Relaxed structures from a DFT study of As on Se's site in free-standing monolayer InSe

They can include metastable forms and reference structures, such as a clean host or a free molecule. Learned potentials proposed many of the starting structures, and made any amorphous part.

A slab (AsIn72Se71, net moment 1 μB), relaxed in rev-vdW-DF2:
144
Lattice="24.2958 0 0 -12.1479 21.0408 0 0 0 21" pbc="T T F"
Se 4.05 2.336 7.843
Se 8.101 2.335 7.798
Se 12.148 2.335 7.791
Se 16.195 2.335 7.796
Se 20.247 2.337 7.842
Se -2.023 5.846 7.843
Se 2.024 5.846 7.842
Se 6.073 5.845 7.798
Se 10.123 5.844 7.789
Se 14.173 5.844 7.788
Se 18.222 5.845 7.796
Se 0 9.346 7.814
Se -4.048 9.356 7.796
Se 4.048 9.355 7.797
Se 8.098 9.352 7.789
Se 12.148 9.352 7.784
Se 16.198 9.352 7.789
Se -6.071 12.86 7.791
Se -2.024 12.857 7.801
Se 2.023 12.857 7.801
Se 6.072 12.86 7.791
Se 10.123 12.859 7.789
Se 14.173 12.859 7.789
Se -8.095 16.364 7.797
Se -4.05 16.367 7.801
Se 0 16.365 7.798
Se 4.05 16.367 7.8
Se 8.095 16.365 7.796
Se 12.148 16.365 7.797
Se -10.122 19.872 7.845
Se -6.079 19.875 7.815
Se -2.027 19.872 7.801
Se 2.026 19.872 7.8
Se 6.079 19.875 7.813
Se 10.123 19.873 7.843
Se 0.001 2.338 7.984
In 8.101 0.001 9.096
In 12.148 0.001 9.087
In 16.195 0.001 9.094
In 6.091 3.513 9.099
In 10.127 3.508 9.081
In 14.169 3.508 9.08
In 18.205 3.513 9.096
In 0.001 7.023 9.129
In 4.063 7.026 9.099
In 8.101 7.015 9.082
In 12.148 7.015 9.076
In 16.194 7.016 9.08
In 20.232 7.026 9.097
In -6.076 10.523 9.081
In -2.027 10.522 9.095
In 2.027 10.522 9.095
In 6.076 10.523 9.081
In 10.124 10.52 9.076
In 14.171 10.52 9.076
In -8.097 14.024 9.082
In -4.05 14.027 9.088
In 0 14.028 9.089
In 4.05 14.027 9.087
In 8.098 14.024 9.081
In 12.148 14.024 9.081
In -6.074 17.532 9.096
In -2.024 17.534 9.09
In 2.024 17.534 9.089
In 6.074 17.532 9.094
In 10.12 17.515 9.098
In 14.176 17.515 9.099
In -8.091 21.037 9.13
In 8.091 21.036 9.127
In 2.07 3.533 9.179
In 22.228 3.532 9.179
In 12.148 20.99 9.182
In 8.105 0.001 11.903
In 12.148 0 11.893
In 16.191 0.001 11.901
In 6.107 3.515 11.902
In 10.132 3.508 11.888
In 14.163 3.508 11.887
In 18.188 3.515 11.899
In 0 7.024 11.934
In 4.072 7.038 11.902
In 8.106 7.018 11.888
In 12.148 7.016 11.882
In 16.189 7.018 11.887
In 20.222 7.039 11.9
In -6.08 10.528 11.887
In -2.029 10.526 11.902
In 2.029 10.526 11.902
In 6.079 10.528 11.888
In 10.125 10.519 11.882
In 14.17 10.519 11.882
In -8.095 14.019 11.888
In -4.049 14.027 11.894
In 0 14.03 11.896
In 4.049 14.027 11.893
In 8.095 14.019 11.887
In 12.148 14.019 11.888
In -6.072 17.528 11.903
In -2.023 17.533 11.896
In 2.023 17.533 11.895
In 6.071 17.528 11.901
In 10.114 17.502 11.901
In 14.182 17.5 11.901
In -8.089 21.036 11.935
In 8.089 21.035 11.933
In 2.041 3.516 12.018
In 22.254 3.516 12.019
In 12.149 21.024 12.021
As 0 2.339 13.155
Se 4.117 2.337 13.216
Se 8.124 2.339 13.192
Se 12.148 2.338 13.182
Se 16.172 2.338 13.19
Se 20.178 2.337 13.213
Se 10.129 5.847 13.176
Se 14.167 5.847 13.175
Se -2.058 5.904 13.213
Se 2.058 5.904 13.215
Se 6.089 5.854 13.189
Se 18.206 5.853 13.188
Se -4.063 9.373 13.191
Se 0 9.373 13.199
Se 4.062 9.373 13.192
Se 8.103 9.355 13.176
Se 12.148 9.351 13.174
Se 16.193 9.355 13.175
Se -6.074 12.858 13.183
Se -2.025 12.865 13.187
Se 2.025 12.865 13.187
Se 6.074 12.859 13.182
Se 10.122 12.853 13.176
Se 14.173 12.853 13.176
Se -8.086 16.343 13.192
Se 8.086 16.343 13.191
Se 12.147 16.347 13.189
Se -4.044 16.362 13.187
Se 0 16.365 13.187
Se 4.044 16.362 13.186
Se -10.088 19.813 13.214
Se 10.088 19.814 13.214
Se -6.055 19.861 13.201
Se -2.019 19.869 13.187
Se 2.019 19.869 13.186
Se 6.055 19.861 13.199

A slab (AsIn128Se127, net moment 1 μB), relaxed in r2SCAN+rVV10:
256
Lattice="32.0571 0 0 -16.0285 27.7622 0 0 0 21" pbc="T T F"
Se 8.017 2.312 7.822
Se 12.023 2.312 7.812
Se 16.029 2.312 7.808
Se 20.034 2.311 7.81
Se 24.04 2.312 7.82
Se 6.01 5.783 7.828
Se 10.018 5.784 7.812
Se 14.025 5.783 7.807
Se 18.032 5.783 7.807
Se 22.039 5.784 7.811
Se 26.047 5.784 7.826
Se 0 9.248 7.841
Se -4.007 9.258 7.821
Se 4.007 9.258 7.822
Se 8.014 9.254 7.812
Se 12.022 9.254 7.806
Se 16.029 9.254 7.805
Se 20.036 9.254 7.805
Se 24.043 9.255 7.811
Se -6.009 12.727 7.81
Se -2.003 12.722 7.82
Se 2.002 12.722 7.82
Se 6.009 12.727 7.81
Se 10.017 12.725 7.807
Se 14.025 12.724 7.805
Se 18.032 12.724 7.805
Se 22.04 12.725 7.807
Se -8.013 16.195 7.808
Se -4.006 16.194 7.812
Se 0 16.193 7.814
Se 4.006 16.194 7.812
Se 8.013 16.195 7.808
Se 12.02 16.195 7.807
Se 16.028 16.194 7.806
Se 20.037 16.195 7.807
Se -10.016 19.664 7.812
Se -6.01 19.666 7.812
Se -2.003 19.665 7.812
Se 2.004 19.665 7.812
Se 6.01 19.666 7.812
Se 10.016 19.664 7.812
Se 14.025 19.665 7.812
Se 18.033 19.665 7.812
Se -12.018 23.134 7.822
Se -8.016 23.138 7.821
Se -4.008 23.136 7.814
Se 0 23.135 7.812
Se 4.008 23.136 7.814
Se 8.016 23.138 7.82
Se 12.019 23.134 7.821
Se 16.029 23.136 7.827
Se -10.024 26.609 7.841
Se -6.014 26.606 7.82
Se -2.004 26.605 7.812
Se 2.004 26.605 7.812
Se 6.013 26.606 7.82
Se 10.024 26.609 7.839
Se 4.011 2.311 7.857
Se 28.047 2.311 7.856
Se -2.003 5.788 7.857
Se 2.003 5.788 7.856
Se -14.021 26.604 7.859
Se 14.022 26.604 7.857
Se 0.001 2.314 7.979
In 4.011 -0.002 9.136
In 8.017 0.001 9.105
In 12.022 0 9.089
In 16.029 0 9.086
In 20.035 0 9.09
In 24.04 0.002 9.103
In 28.046 -0.002 9.134
In 6.026 3.473 9.11
In 10.024 3.471 9.089
In 14.027 3.47 9.084
In 18.03 3.47 9.084
In 22.033 3.471 9.089
In 26.031 3.474 9.107
In 0 6.945 9.136
In 8.019 6.943 9.092
In 12.023 6.941 9.084
In 16.028 6.941 9.081
In 20.034 6.942 9.082
In 24.038 6.943 9.091
In 4.017 6.952 9.11
In 28.039 6.953 9.108
In -6.014 10.416 9.089
In -2.007 10.413 9.104
In 2.007 10.413 9.104
In 6.015 10.416 9.089
In 10.02 10.412 9.082
In 14.025 10.411 9.08
In 18.032 10.411 9.08
In 22.037 10.412 9.082
In -8.015 13.883 9.084
In -4.008 13.882 9.091
In 0 13.882 9.094
In 4.008 13.882 9.09
In 8.015 13.883 9.084
In 12.022 13.881 9.081
In 16.029 13.881 9.08
In 20.035 13.881 9.081
In 14.025 17.349 9.084
In 18.032 17.349 9.084
In -10.017 17.35 9.084
In -6.01 17.352 9.086
In -2.003 17.352 9.088
In 2.003 17.352 9.088
In 6.01 17.352 9.086
In 10.017 17.35 9.084
In -12.019 20.816 9.09
In -8.014 20.821 9.089
In -4.007 20.822 9.088
In 0 20.822 9.087
In 4.007 20.822 9.088
In 8.014 20.821 9.089
In 12.019 20.816 9.089
In 16.029 20.817 9.092
In -10.018 24.289 9.105
In -6.01 24.292 9.094
In -2.003 24.291 9.088
In 2.003 24.291 9.088
In 6.01 24.292 9.093
In 10.018 24.289 9.103
In 14.02 24.277 9.109
In 18.037 24.277 9.11
In 2.046 3.495 9.166
In 30.013 3.494 9.166
In 16.029 27.715 9.169
In 4.013 -0.003 11.921
In 8.024 0 11.89
In 12.026 0 11.874
In 16.029 0 11.871
In 20.031 0 11.876
In 24.033 0 11.888
In 6.047 3.476 11.893
In 10.034 3.473 11.874
In 14.029 3.471 11.869
In 18.028 3.471 11.869
In 22.023 3.473 11.873
In 26.009 3.477 11.89
In 0.001 6.946 11.921
In 8.026 6.947 11.877
In 12.027 6.943 11.869
In 16.029 6.942 11.866
In 20.03 6.944 11.867
In 24.031 6.947 11.876
In 4.03 6.969 11.893
In 28.026 6.97 11.891
In -6.021 10.424 11.874
In -2.009 10.419 11.889
In 2.008 10.419 11.889
In 6.02 10.424 11.874
In 10.024 10.414 11.867
In 14.027 10.412 11.865
In 18.03 10.412 11.865
In 22.033 10.414 11.867
In -8.017 13.884 11.869
In -4.009 13.885 11.876
In 0 13.887 11.878
In 4.009 13.885 11.875
In 8.017 13.884 11.869
In 12.023 13.88 11.866
In 16.028 13.879 11.865
In 20.034 13.88 11.866
In -10.016 17.347 11.869
In 10.016 17.347 11.869
In 14.024 17.345 11.869
In 18.033 17.345 11.869
In -6.011 17.351 11.871
In -2.004 17.353 11.873
In 2.004 17.353 11.873
In 6.011 17.351 11.871
In -12.015 20.807 11.874
In -8.012 20.818 11.874
In -4.005 20.821 11.873
In 0 20.822 11.872
In 4.006 20.821 11.873
In 8.012 20.818 11.874
In 12.015 20.807 11.874
In 16.028 20.808 11.876
In -10.013 24.284 11.89
In -6.006 24.289 11.878
In -2.002 24.291 11.873
In 2.002 24.291 11.873
In 6.006 24.289 11.878
In 10.013 24.284 11.889
In 14.012 24.258 11.892
In 18.045 24.257 11.893
In 12.016 27.759 11.919
In 2.058 3.501 11.974
In 29.998 3.501 11.975
In 16.029 27.701 11.977
As 0 2.315 13.015
Se 12.032 2.313 13.149
Se 16.029 2.313 13.147
Se 10.029 5.787 13.149
Se 14.028 5.785 13.143
Se 18.029 5.785 13.143
Se 22.028 5.787 13.148
Se 8.023 9.262 13.149
Se 12.026 9.256 13.143
Se 16.029 9.255 13.142
Se 20.032 9.256 13.143
Se 24.034 9.262 13.148
Se 10.021 12.727 13.143
Se 14.026 12.724 13.142
Se 18.031 12.724 13.142
Se 22.036 12.727 13.143
Se -8.014 16.195 13.147
Se -4.008 16.199 13.149
Se 4.008 16.199 13.149
Se 8.014 16.195 13.147
Se 12.021 16.191 13.143
Se 16.029 16.19 13.143
Se 20.036 16.191 13.143
Se -10.012 19.656 13.149
Se -6.008 19.663 13.149
Se -2.003 19.666 13.149
Se 2.003 19.666 13.149
Se 6.008 19.663 13.149
Se 10.012 19.656 13.149
Se 14.022 19.654 13.148
Se 18.035 19.654 13.149
Se 0 23.134 13.149
Se -2 26.604 13.149
Se 2 26.604 13.149
Se 4.074 2.313 13.195
Se 8.046 2.314 13.166
Se 20.025 2.313 13.151
Se 24.011 2.314 13.164
Se 27.981 2.313 13.193
Se -2.037 5.843 13.193
Se 2.037 5.843 13.195
Se 6.028 5.794 13.162
Se 26.028 5.794 13.161
Se -4.024 9.282 13.165
Se 0 9.275 13.169
Se 4.023 9.282 13.165
Se -6.016 12.734 13.151
Se -2.006 12.736 13.156
Se 2.006 12.736 13.156
Se 6.016 12.734 13.151
Se 0 16.2 13.152
Se -12.006 23.107 13.166
Se -8.005 23.128 13.156
Se -4.002 23.132 13.151
Se 4.002 23.132 13.151
Se 8.005 23.128 13.156
Se 12.005 23.108 13.164
Se 16.028 23.114 13.162
Se -13.99 26.547 13.194
Se 13.99 26.547 13.193
Se -10 26.595 13.17
Se -5.999 26.601 13.156
Se 6 26.601 13.156
Se 10 26.595 13.168

A slab (AsIn72Se71, charge -1), relaxed in rev-vdW-DF2:
144
Lattice="24.2958 0 0 -12.1479 21.0408 0 0 0 21" pbc="T T F"
Se 8.092 2.337 7.647
Se 12.148 2.337 7.639
Se 16.204 2.337 7.647
Se 6.066 5.84 7.648
Se 10.12 5.844 7.639
Se 14.175 5.844 7.639
Se 18.23 5.84 7.648
Se -4.046 9.346 7.647
Se 4.045 9.346 7.647
Se 8.096 9.349 7.639
Se 16.199 9.349 7.639
Se 12.148 9.351 7.635
Se -6.073 12.858 7.639
Se -2.024 12.855 7.646
Se 2.024 12.855 7.646
Se 6.073 12.859 7.64
Se 10.124 12.861 7.639
Se 14.172 12.861 7.639
Se -8.102 16.371 7.647
Se -4.052 16.368 7.647
Se 0 16.365 7.645
Se 4.052 16.367 7.647
Se 8.101 16.371 7.647
Se 12.148 16.374 7.649
Se -2.028 19.873 7.647
Se 2.028 19.873 7.646
Se 4.02 2.345 7.689
Se 20.276 2.345 7.688
Se -2.016 5.816 7.688
Se 2.016 5.816 7.687
Se 0 9.337 7.661
Se -10.143 19.894 7.689
Se -6.086 19.879 7.659
Se 6.086 19.879 7.662
Se 10.143 19.894 7.688
Se 0 2.338 7.755
In 8.089 0.001 8.939
In 12.148 0 8.931
In 16.205 0.002 8.939
In 6.055 3.499 8.944
In 10.118 3.503 8.928
In 14.178 3.504 8.928
In 18.241 3.499 8.944
In -4.033 7.001 8.944
In 4.032 7.001 8.944
In 8.088 7.008 8.929
In 12.148 7.011 8.924
In 16.208 7.008 8.929
In -6.069 10.517 8.928
In -2.022 10.512 8.939
In 2.022 10.512 8.939
In 6.069 10.517 8.928
In 10.121 10.521 8.924
In 14.174 10.521 8.924
In -8.098 14.033 8.928
In -4.05 14.027 8.931
In 0 14.025 8.933
In 4.049 14.027 8.931
In 8.098 14.033 8.928
In 12.148 14.039 8.929
In -6.08 17.541 8.939
In -2.026 17.535 8.933
In 2.026 17.535 8.933
In 6.08 17.54 8.94
In -10.126 17.554 8.944
In 10.125 17.554 8.944
In 4.033 0.009 8.973
In 20.262 0.009 8.973
In 0 6.995 8.972
In -0.002 0.008 9.089
In -2.018 3.503 9.089
In 2.018 3.504 9.089
In 8.095 0.002 11.746
In 12.148 0.001 11.737
In 16.2 0.002 11.746
In 6.062 3.5 11.748
In 10.122 3.504 11.733
In 14.174 3.504 11.733
In 18.235 3.499 11.748
In -4.037 7.006 11.748
In 4.037 7.006 11.748
In 8.091 7.009 11.734
In 12.148 7.012 11.729
In 16.205 7.009 11.735
In -6.071 10.521 11.733
In -2.025 10.517 11.746
In 2.025 10.517 11.746
In 6.071 10.521 11.733
In 10.122 10.521 11.729
In 14.174 10.521 11.729
In -8.097 14.03 11.733
In -4.05 14.027 11.737
In 0 14.026 11.739
In 4.049 14.027 11.737
In 8.097 14.03 11.733
In 12.148 14.037 11.735
In -10.124 17.548 11.748
In -6.078 17.537 11.746
In -2.025 17.535 11.739
In 2.026 17.535 11.739
In 6.078 17.536 11.746
In 10.123 17.549 11.748
In 4.04 0.007 11.782
In 20.258 0.007 11.782
In 0 7.001 11.782
In 0.001 0.15 11.911
In -1.895 3.432 11.912
In 1.895 3.433 11.911
Se 8.112 2.34 13.03
Se 12.148 2.339 13.023
Se 16.184 2.34 13.03
Se 6.079 5.848 13.031
Se 10.125 5.846 13.019
Se 14.17 5.846 13.019
Se 18.217 5.848 13.031
Se -4.058 9.361 13.029
Se 0 9.369 13.041
Se 4.058 9.361 13.029
Se 8.101 9.353 13.019
Se 12.148 9.352 13.017
Se 16.195 9.353 13.019
Se -6.075 12.858 13.023
Se -2.026 12.863 13.028
Se 2.026 12.863 13.028
Se 6.075 12.858 13.023
Se 10.123 12.856 13.019
Se 14.173 12.856 13.019
Se -8.094 16.353 13.03
Se -4.046 16.362 13.027
Se 0 16.365 13.027
Se 4.046 16.362 13.028
Se 8.094 16.353 13.031
Se 12.148 16.359 13.032
Se -6.058 19.863 13.043
Se -2.02 19.871 13.027
Se 2.02 19.871 13.028
Se 6.059 19.863 13.041
Se 4.088 2.336 13.067
Se 20.208 2.336 13.068
Se -2.042 5.879 13.067
Se 2.042 5.88 13.068
Se -10.102 19.839 13.067
Se 10.102 19.84 13.068
As 0 2.338 13.365

A slab (AsIn128Se127, charge -1), relaxed in r2SCAN+rVV10:
256
Lattice="32.0571 0 0 -16.0285 27.7622 0 0 0 21" pbc="T T F"
Se 3.978 2.32 7.728
Se 8.005 2.313 7.684
Se 12.018 2.313 7.669
Se 16.029 2.313 7.664
Se 20.04 2.313 7.668
Se 24.052 2.313 7.684
Se 28.079 2.32 7.727
Se -1.995 5.756 7.727
Se 1.995 5.756 7.726
Se 6.001 5.778 7.686
Se 10.012 5.782 7.672
Se 14.023 5.784 7.664
Se 18.034 5.784 7.664
Se 22.045 5.782 7.672
Se 26.055 5.778 7.686
Se -4.003 9.246 7.684
Se 0 9.237 7.699
Se 4.002 9.246 7.684
Se 8.01 9.25 7.672
Se 24.047 9.25 7.672
Se 12.02 9.253 7.664
Se 16.029 9.254 7.662
Se 20.037 9.253 7.663
Se -6.008 12.721 7.668
Se -2.002 12.716 7.678
Se 2.002 12.716 7.678
Se 6.008 12.721 7.669
Se 10.017 12.723 7.664
Se 14.025 12.725 7.662
Se 18.032 12.725 7.662
Se 22.04 12.723 7.664
Se -8.014 16.195 7.664
Se -4.007 16.192 7.667
Se 0 16.191 7.67
Se 4.007 16.192 7.667
Se 8.014 16.195 7.664
Se 12.022 16.196 7.664
Se 16.029 16.197 7.664
Se 20.035 16.196 7.664
Se -10.02 19.668 7.669
Se -6.013 19.667 7.667
Se -2.004 19.664 7.666
Se 2.004 19.664 7.666
Se 6.013 19.667 7.667
Se 10.02 19.668 7.669
Se 14.026 19.67 7.672
Se 18.031 19.67 7.672
Se -12.026 23.143 7.684
Se -8.021 23.141 7.679
Se -4.011 23.137 7.669
Se 0 23.136 7.666
Se 4.011 23.137 7.669
Se 8.02 23.14 7.678
Se 12.026 23.143 7.683
Se 16.028 23.146 7.686
Se -14.045 26.627 7.728
Se -10.033 26.614 7.697
Se -6.019 26.608 7.678
Se -2.006 26.606 7.667
Se 2.006 26.606 7.667
Se 6.018 26.608 7.678
Se 10.032 26.614 7.7
Se 14.044 26.627 7.727
Se 0 2.314 7.794
In 12.016 0.001 8.945
In 16.029 0 8.939
In 20.041 0.001 8.945
In 10.008 3.467 8.948
In 14.022 3.469 8.939
In 18.035 3.469 8.939
In 22.049 3.467 8.948
In 12.016 6.938 8.941
In 16.028 6.939 8.937
In 20.041 6.937 8.939
In -6.003 10.404 8.948
In 6.004 10.404 8.949
In 10.012 10.408 8.939
In 14.023 10.41 8.937
In 18.034 10.41 8.937
In 22.045 10.408 8.939
In -8.012 13.879 8.939
In -4.005 13.876 8.945
In 0 13.875 8.949
In 4.005 13.876 8.945
In 8.012 13.879 8.939
In 12.02 13.882 8.937
In 16.029 13.883 8.937
In 20.037 13.882 8.937
In -2.003 17.349 8.941
In 2.003 17.349 8.941
In -10.018 17.355 8.939
In -6.011 17.351 8.939
In 6.011 17.351 8.939
In 10.018 17.355 8.939
In 14.026 17.357 8.941
In 18.032 17.357 8.941
In -12.023 20.831 8.948
In -8.017 20.826 8.945
In -4.009 20.823 8.941
In 0 20.822 8.939
In 4.009 20.823 8.941
In 8.017 20.826 8.945
In 12.023 20.831 8.949
In -6.016 24.295 8.949
In -2.005 24.293 8.941
In 2.006 24.293 8.941
In 6.016 24.295 8.95
In 3.99 0.009 9.001
In 8.001 0.003 8.963
In 24.054 0.003 8.963
In 28.067 0.01 9.001
In 5.991 3.463 8.971
In 26.066 3.463 8.971
In -3.991 6.927 8.971
In 0 6.92 9
In 3.991 6.927 8.971
In 8.001 6.933 8.951
In 24.056 6.933 8.951
In -2 10.399 8.963
In 2 10.399 8.963
In 16.029 20.837 8.951
In -14.029 24.312 8.971
In -10.027 24.302 8.963
In 10.027 24.3 8.964
In 14.028 24.312 8.971
In -0.002 0.006 9.108
In -1.999 3.467 9.108
In 1.998 3.469 9.108
In 8.01 0.002 11.748
In 12.021 0 11.729
In 16.029 0 11.724
In 20.036 0.001 11.73
In 24.046 0.002 11.749
In 10.017 3.468 11.733
In 14.025 3.47 11.723
In 18.032 3.47 11.723
In 22.041 3.468 11.733
In 8.006 6.936 11.735
In 12.019 6.94 11.725
In 16.029 6.94 11.721
In 20.038 6.939 11.723
In 24.051 6.936 11.735
In -6.008 10.411 11.733
In -2.004 10.406 11.748
In 2.003 10.406 11.749
In 6.008 10.411 11.733
In 10.016 10.409 11.723
In 14.024 10.41 11.721
In 18.033 10.41 11.721
In 22.041 10.409 11.723
In -8.014 13.881 11.723
In -4.007 13.88 11.73
In 0 13.879 11.734
In 4.007 13.88 11.73
In 8.014 13.881 11.723
In 12.021 13.881 11.721
In 16.028 13.882 11.721
In 20.036 13.881 11.721
In -10.018 17.352 11.723
In -6.011 17.351 11.724
In -2.004 17.351 11.725
In 2.004 17.351 11.725
In 6.011 17.351 11.724
In 10.018 17.352 11.723
In 14.025 17.354 11.725
In 18.032 17.354 11.725
In -12.02 20.824 11.733
In -8.015 20.822 11.729
In -4.008 20.822 11.725
In 0 20.822 11.724
In 4.008 20.822 11.725
In 8.015 20.822 11.729
In 12.02 20.824 11.733
In 16.028 20.831 11.736
In -10.022 24.295 11.748
In -6.012 24.293 11.734
In -2.004 24.292 11.725
In 2.004 24.292 11.725
In 6.012 24.293 11.734
In 10.022 24.294 11.749
In 3.996 0.007 11.788
In 28.063 0.008 11.788
In 5.999 3.464 11.754
In 26.059 3.463 11.754
In -3.995 6.933 11.753
In 0 6.926 11.788
In 3.996 6.933 11.753
In -14.026 24.305 11.754
In 14.025 24.306 11.754
In 0.001 0.146 11.907
In -1.878 3.398 11.908
In 1.877 3.398 11.907
Se 8.032 2.316 13.019
Se 12.03 2.314 13.004
Se 16.029 2.314 12.998
Se 20.027 2.314 13.003
Se 24.025 2.316 13.019
Se 6.019 5.789 13.022
Se 10.024 5.786 13.004
Se 14.027 5.785 12.997
Se 18.03 5.785 12.997
Se 22.033 5.786 13.004
Se 26.038 5.789 13.021
Se -4.018 9.268 13.018
Se 0 9.275 13.031
Se 4.018 9.268 13.018
Se 8.019 9.258 13.004
Se 12.024 9.256 12.998
Se 16.029 9.255 12.996
Se 20.033 9.256 12.997
Se 24.038 9.258 13.004
Se -6.016 12.731 13.003
Se -2.006 12.735 13.011
Se 2.006 12.735 13.011
Se 6.016 12.731 13.003
Se 10.02 12.726 12.997
Se 14.026 12.724 12.996
Se 18.032 12.724 12.996
Se 22.037 12.726 12.997
Se -8.014 16.195 12.998
Se -4.008 16.198 13.001
Se 0 16.2 13.003
Se 4.008 16.198 13.001
Se 8.014 16.195 12.998
Se 12.021 16.192 12.997
Se 16.029 16.192 12.998
Se 20.036 16.192 12.997
Se -10.014 19.657 13.004
Se -6.008 19.662 13.001
Se -2.003 19.665 12.999
Se 2.003 19.665 12.999
Se 6.008 19.662 13.001
Se 10.014 19.657 13.004
Se 14.024 19.659 13.004
Se 18.033 19.659 13.004
Se -12.014 23.119 13.019
Se -8.007 23.128 13.01
Se -4.003 23.133 13.003
Se 0 23.134 12.999
Se 4.003 23.133 13.003
Se 8.007 23.128 13.011
Se 12.015 23.119 13.02
Se 16.028 23.126 13.022
Se -10 26.595 13.032
Se -6.001 26.603 13.011
Se -2 26.604 13.001
Se 2 26.604 13.001
Se 6 26.603 13.011
Se 10 26.595 13.03
Se 4.047 2.313 13.056
Se 28.01 2.313 13.058
Se -2.022 5.819 13.057
Se 2.023 5.819 13.057
Se -14.004 26.572 13.056
Se 14.005 26.572 13.057
As 0 2.314 13.338
